Relaxed point defects in In2AsP (P-4m2)

Each is one defect in a periodic cell, named by the atoms that it adds and removes. Nearby atoms may have rearranged, and its site needn't be the most stable one. Unless it was free, the lattice is the bulk crystal's, which may come from another functional.

One interstitial Ar atom (ArAs16In32P16), relaxed in r2SCAN+rVV10 with the lattice free:
65
Lattice="-8.5023 -8.5023 0 -8.5023 8.5023 0 25.5068 0 -12.0202" pbc="T T T"
In 12.771 -6.379 -10.479
In 8.479 -2.143 -10.519
In 12.777 -2.143 -10.519
In 16.981 -2.112 -10.519
In 8.506 2.123 -10.508
In 12.75 2.123 -10.508
In 16.987 2.123 -10.479
In 12.777 6.39 -10.519
P 10.628 -6.379 -9.051
P 10.628 -2.241 -9.113
P 6.377 -2.128 -9.052
P 14.879 -2.128 -9.052
P 10.628 2.123 -9.09
P 10.628 6.487 -9.113
P 6.389 2.123 -9.029
P 14.867 2.123 -9.029
In 10.628 -0.162 -7.682
In 10.628 4.409 -7.682
In 10.628 -4.292 -7.57
In 6.395 -4.239 -7.585
In 2.126 0.036 -7.57
In 6.359 -0.017 -7.585
In 14.897 -0.017 -7.585
In 6.359 4.264 -7.585
As 8.511 -4.261 -6.031
As 4.302 -4.203 -6.031
As 8.452 -0.053 -6.031
As 0.008 0.006 -6.031
As 4.243 0.006 -6.031
Ar 10.628 2.123 -6.031
As 4.243 4.241 -6.031
As 8.452 4.299 -6.031
As 4.302 8.45 -6.031
In -4.236 -2.146 -4.476
In -0.014 -2.11 -4.476
In 4.266 -2.11 -4.476
In 0.039 2.123 -4.492
In 4.213 2.123 -4.492
In -0.014 6.356 -4.476
In -0.159 -6.379 -4.379
In -4.091 2.123 -4.379
P -6.376 -2.116 -3.032
P -2.125 -2.128 -3.009
P 2.126 -2.14 -3.032
P -6.376 2.123 -2.971
P 2.126 2.123 -3.01
P -2.125 6.375 -3.009
P -2.238 -6.379 -2.949
P -2.013 2.123 -2.949
In -6.376 -4.236 -1.582
In -6.376 0.001 -1.554
In 2.126 -0.02 -1.582
In -6.376 4.246 -1.554
In -2.141 -4.23 -1.542
In -10.643 -0.026 -1.542
In -2.11 -0.026 -1.542
In -2.11 4.273 -1.542
As -8.487 -4.245 -0.018
As -4.266 -4.245 -0.018
As -12.768 -0.011 -0.018
As -8.51 0.013 -0.023
As -4.243 0.013 -0.023
As 0.015 -0.011 -0.018
As -8.51 4.234 -0.023
As -4.243 4.234 -0.023
